Relaxed structures from a DFT study of HCOOH adsorbed on Ru(0001)

They can include metastable forms and reference structures, such as a clean host or a free molecule. Learned potentials proposed many of the starting structures, and made any amorphous part.

A slab (CH2O2Ru64), relaxed in rev-vdW-DF2 with the first 32 atoms held:
69
Lattice="10.8425 0 0 -5.4212 9.3898 0 0 0 25" pbc="T T F"
Ru 0 1.565 6
Ru 2.711 1.565 6
Ru 5.421 1.565 6
Ru 8.132 1.565 6
Ru -1.355 3.912 6
Ru 1.355 3.912 6
Ru 4.066 3.912 6
Ru 6.777 3.912 6
Ru -2.711 6.26 6
Ru 0 6.26 6
Ru 2.711 6.26 6
Ru 5.421 6.26 6
Ru -4.066 8.607 6
Ru -1.355 8.607 6
Ru 1.355 8.607 6
Ru 4.066 8.607 6
Ru 1.355 0.783 8.138
Ru 4.066 0.783 8.138
Ru 6.777 0.783 8.138
Ru 9.487 0.783 8.138
Ru 0 3.13 8.138
Ru 2.711 3.13 8.138
Ru 5.421 3.13 8.138
Ru 8.132 3.13 8.138
Ru -1.355 5.477 8.138
Ru 1.355 5.477 8.138
Ru 4.066 5.477 8.138
Ru 6.777 5.477 8.138
Ru -2.711 7.825 8.138
Ru 0 7.825 8.138
Ru 2.711 7.825 8.138
Ru 5.421 7.825 8.138
Ru 0.007 1.559 10.272
Ru 2.717 1.559 10.272
Ru 5.426 1.561 10.272
Ru 8.14 1.561 10.273
Ru -1.346 3.907 10.274
Ru 1.363 3.907 10.263
Ru 4.071 3.907 10.273
Ru 6.784 3.906 10.264
Ru -2.704 6.258 10.268
Ru 0.009 6.256 10.268
Ru 2.716 6.257 10.267
Ru 5.429 6.257 10.269
Ru -4.06 8.603 10.279
Ru -1.347 8.606 10.259
Ru 1.363 8.602 10.27
Ru 4.072 8.605 10.257
Ru 4.093 0.78 12.327
Ru 6.779 0.777 12.334
Ru 9.467 0.779 12.327
Ru -0.014 3.149 12.324
Ru 2.734 3.15 12.325
Ru 5.423 3.127 12.331
Ru 8.138 3.127 12.331
Ru -1.351 5.481 12.332
Ru 1.358 5.472 12.331
Ru 4.068 5.481 12.331
Ru 6.78 5.48 12.333
Ru -2.691 7.799 12.326
Ru -0.005 7.825 12.333
Ru 2.722 7.827 12.334
Ru 5.408 7.797 12.328
Ru 1.358 0.776 12.396
H -4.052 8.066 14.428
O 1.36 1.075 14.542
O -4.048 8.359 15.409
C 1.368 0.274 15.485
H 1.372 0.646 16.521

A slab (CH2O2Ru64), relaxed in rev-vdW-DF2 with the first 32 atoms held:
69
Lattice="10.8425 0 0 -5.4212 9.3898 0 0 0 25" pbc="T T F"
Ru 0 1.565 6
Ru 2.711 1.565 6
Ru 5.421 1.565 6
Ru 8.132 1.565 6
Ru -1.355 3.912 6
Ru 1.355 3.912 6
Ru 4.066 3.912 6
Ru 6.777 3.912 6
Ru -2.711 6.26 6
Ru 0 6.26 6
Ru 2.711 6.26 6
Ru 5.421 6.26 6
Ru -4.066 8.607 6
Ru -1.355 8.607 6
Ru 1.355 8.607 6
Ru 4.066 8.607 6
Ru 1.355 0.783 8.138
Ru 4.066 0.783 8.138
Ru 6.777 0.783 8.138
Ru 9.487 0.783 8.138
Ru 0 3.13 8.138
Ru 2.711 3.13 8.138
Ru 5.421 3.13 8.138
Ru 8.132 3.13 8.138
Ru -1.355 5.477 8.138
Ru 1.355 5.477 8.138
Ru 4.066 5.477 8.138
Ru 6.777 5.477 8.138
Ru -2.711 7.825 8.138
Ru 0 7.825 8.138
Ru 2.711 7.825 8.138
Ru 5.421 7.825 8.138
Ru 0.008 1.561 10.271
Ru 2.718 1.562 10.262
Ru 5.425 1.562 10.274
Ru 8.138 1.56 10.272
Ru -1.351 3.914 10.269
Ru 1.363 3.906 10.264
Ru 4.074 3.908 10.265
Ru 6.781 3.911 10.274
Ru -2.703 6.259 10.252
Ru 0.005 6.253 10.276
Ru 2.718 6.25 10.277
Ru 5.429 6.253 10.275
Ru -4.062 8.605 10.265
Ru -1.347 8.606 10.272
Ru 1.358 8.6 10.27
Ru 4.074 8.601 10.272
Ru 1.356 0.792 12.323
Ru 4.071 0.787 12.326
Ru 6.77 0.773 12.333
Ru 9.492 0.778 12.325
Ru 0.011 3.105 12.321
Ru 2.712 3.126 12.333
Ru 5.419 3.114 12.331
Ru 8.135 3.07 12.321
Ru 1.371 5.474 12.325
Ru 4.065 5.478 12.331
Ru 0.037 7.843 12.324
Ru 2.707 7.814 12.331
Ru 5.387 7.841 12.322
Ru -1.327 5.431 12.376
Ru 6.735 5.45 12.412
Ru -2.724 7.88 12.351
C -2.784 5.964 14.087
H 6.991 5.453 14.298
O -1.73 5.337 14.477
O -2.89 7.324 14.538
H -2.035 7.529 14.982

A slab (CH2O2Ru64), relaxed in rev-vdW-DF2 with the first 32 atoms held:
69
Lattice="10.8425 0 0 -5.4212 9.3898 0 0 0 25" pbc="T T F"
Ru 0 1.565 6
Ru 2.711 1.565 6
Ru 5.421 1.565 6
Ru 8.132 1.565 6
Ru -1.355 3.912 6
Ru 1.355 3.912 6
Ru 4.066 3.912 6
Ru 6.777 3.912 6
Ru -2.711 6.26 6
Ru 0 6.26 6
Ru 2.711 6.26 6
Ru 5.421 6.26 6
Ru -4.066 8.607 6
Ru -1.355 8.607 6
Ru 1.355 8.607 6
Ru 4.066 8.607 6
Ru 1.355 0.783 8.138
Ru 4.066 0.783 8.138
Ru 6.777 0.783 8.138
Ru 9.487 0.783 8.138
Ru 0 3.13 8.138
Ru 2.711 3.13 8.138
Ru 5.421 3.13 8.138
Ru 8.132 3.13 8.138
Ru -1.355 5.477 8.138
Ru 1.355 5.477 8.138
Ru 4.066 5.477 8.138
Ru 6.777 5.477 8.138
Ru -2.711 7.825 8.138
Ru 0 7.825 8.138
Ru 2.711 7.825 8.138
Ru 5.421 7.825 8.138
Ru 0.007 1.563 10.271
Ru 2.717 1.564 10.271
Ru 5.429 1.562 10.269
Ru 8.137 1.562 10.268
Ru -1.347 3.908 10.262
Ru 1.362 3.909 10.273
Ru 4.072 3.909 10.264
Ru 6.784 3.907 10.269
Ru -2.702 6.255 10.269
Ru 0.008 6.256 10.274
Ru 2.717 6.256 10.273
Ru 5.425 6.255 10.271
Ru -4.059 8.603 10.264
Ru -1.347 8.602 10.269
Ru 1.364 8.603 10.262
Ru 4.072 8.602 10.271
Ru 1.359 0.783 12.331
Ru 4.072 0.781 12.333
Ru 6.778 0.773 12.334
Ru 9.487 0.783 12.333
Ru -0.009 3.106 12.328
Ru 2.724 3.105 12.326
Ru 5.42 3.131 12.333
Ru 8.141 3.133 12.334
Ru -1.378 5.475 12.323
Ru 4.094 5.478 12.326
Ru 6.78 5.472 12.333
Ru -2.703 7.821 12.332
Ru -0.009 7.846 12.323
Ru 2.727 7.844 12.328
Ru 5.422 7.822 12.331
Ru 1.356 5.477 12.383
O 1.472 5.406 14.588
H -0.16 6.51 15.197
C 0.736 5.912 15.43
O 0.949 5.784 16.734
H 1.759 5.243 16.861

A slab (CH2O2Ru64), relaxed in rev-vdW-DF2 with the first 32 atoms held:
69
Lattice="10.8425 0 0 -5.4212 9.3898 0 0 0 25" pbc="T T F"
Ru 0 1.565 6
Ru 2.711 1.565 6
Ru 5.421 1.565 6
Ru 8.132 1.565 6
Ru -1.355 3.912 6
Ru 1.355 3.912 6
Ru 4.066 3.912 6
Ru 6.777 3.912 6
Ru -2.711 6.26 6
Ru 0 6.26 6
Ru 2.711 6.26 6
Ru 5.421 6.26 6
Ru -4.066 8.607 6
Ru -1.355 8.607 6
Ru 1.355 8.607 6
Ru 4.066 8.607 6
Ru 1.355 0.783 8.138
Ru 4.066 0.783 8.138
Ru 6.777 0.783 8.138
Ru 9.487 0.783 8.138
Ru 0 3.13 8.138
Ru 2.711 3.13 8.138
Ru 5.421 3.13 8.138
Ru 8.132 3.13 8.138
Ru -1.355 5.477 8.138
Ru 1.355 5.477 8.138
Ru 4.066 5.477 8.138
Ru 6.777 5.477 8.138
Ru -2.711 7.825 8.138
Ru 0 7.825 8.138
Ru 2.711 7.825 8.138
Ru 5.421 7.825 8.138
Ru 0.007 1.557 10.263
Ru 2.719 1.56 10.253
Ru 5.43 1.56 10.271
Ru 8.135 1.557 10.265
Ru -1.345 3.913 10.279
Ru 1.366 3.911 10.269
Ru 4.078 3.914 10.271
Ru 6.788 3.907 10.273
Ru -2.701 6.255 10.274
Ru 0.006 6.254 10.265
Ru 2.716 6.256 10.272
Ru 5.429 6.252 10.282
Ru -4.056 8.604 10.251
Ru -1.351 8.605 10.268
Ru 1.361 8.605 10.264
Ru 4.07 8.608 10.267
Ru 4.068 0.773 12.33
Ru 6.76 0.78 12.328
Ru 2.749 3.143 12.32
Ru 5.432 3.125 12.332
Ru 8.109 3.141 12.323
Ru -1.363 5.497 12.335
Ru 1.364 5.492 12.327
Ru 4.067 5.471 12.332
Ru 6.793 5.459 12.335
Ru -2.697 7.825 12.329
Ru -0.002 7.821 12.336
Ru 2.691 7.8 12.325
Ru 5.413 7.798 12.329
Ru 9.489 0.735 12.36
Ru 1.369 0.794 12.385
Ru 0.022 3.141 12.352
O 10.148 0.514 14.297
C 0.501 1.13 14.308
O 0.303 2.608 14.46
H -0.537 2.722 14.957
H 1.161 0.812 15.136

A slab (CH2O2Ru64), relaxed in rev-vdW-DF2 with the first 32 atoms held:
69
Lattice="10.8425 0 0 -5.4212 9.3898 0 0 0 25" pbc="T T F"
Ru 0 1.565 6
Ru 2.711 1.565 6
Ru 5.421 1.565 6
Ru 8.132 1.565 6
Ru -1.355 3.912 6
Ru 1.355 3.912 6
Ru 4.066 3.912 6
Ru 6.777 3.912 6
Ru -2.711 6.26 6
Ru 0 6.26 6
Ru 2.711 6.26 6
Ru 5.421 6.26 6
Ru -4.066 8.607 6
Ru -1.355 8.607 6
Ru 1.355 8.607 6
Ru 4.066 8.607 6
Ru 1.355 0.783 8.138
Ru 4.066 0.783 8.138
Ru 6.777 0.783 8.138
Ru 9.487 0.783 8.138
Ru 0 3.13 8.138
Ru 2.711 3.13 8.138
Ru 5.421 3.13 8.138
Ru 8.132 3.13 8.138
Ru -1.355 5.477 8.138
Ru 1.355 5.477 8.138
Ru 4.066 5.477 8.138
Ru 6.777 5.477 8.138
Ru -2.711 7.825 8.138
Ru 0 7.825 8.138
Ru 2.711 7.825 8.138
Ru 5.421 7.825 8.138
Ru -0.003 1.564 10.272
Ru 2.722 1.564 10.266
Ru 5.428 1.562 10.273
Ru 8.136 1.557 10.273
Ru -1.346 3.91 10.279
Ru 1.362 3.906 10.264
Ru 4.069 3.903 10.267
Ru 6.777 3.908 10.277
Ru -2.708 6.256 10.271
Ru 0.003 6.258 10.263
Ru 2.718 6.254 10.267
Ru 5.43 6.259 10.262
Ru -4.06 8.601 10.28
Ru -1.349 8.607 10.264
Ru 1.356 8.601 10.269
Ru 4.076 8.601 10.265
Ru 1.322 0.811 12.349
Ru 6.785 0.775 12.329
Ru 9.474 0.775 12.325
Ru -0.002 3.143 12.327
Ru 5.419 3.128 12.331
Ru 8.136 3.126 12.331
Ru 2.717 3.166 12.324
Ru -1.345 5.455 12.325
Ru 1.357 5.473 12.327
Ru 4.069 5.476 12.33
Ru 6.767 5.462 12.326
Ru 0.044 7.807 12.319
Ru 2.718 7.822 12.33
Ru 5.382 7.801 12.325
Ru 4.097 0.802 12.392
Ru -2.697 7.793 12.389
C -2.493 9.27 14.157
H 3.873 0.51 14.387
O -2.511 8.027 14.493
O 1.789 0.657 14.553
H 1.144 0.018 14.936
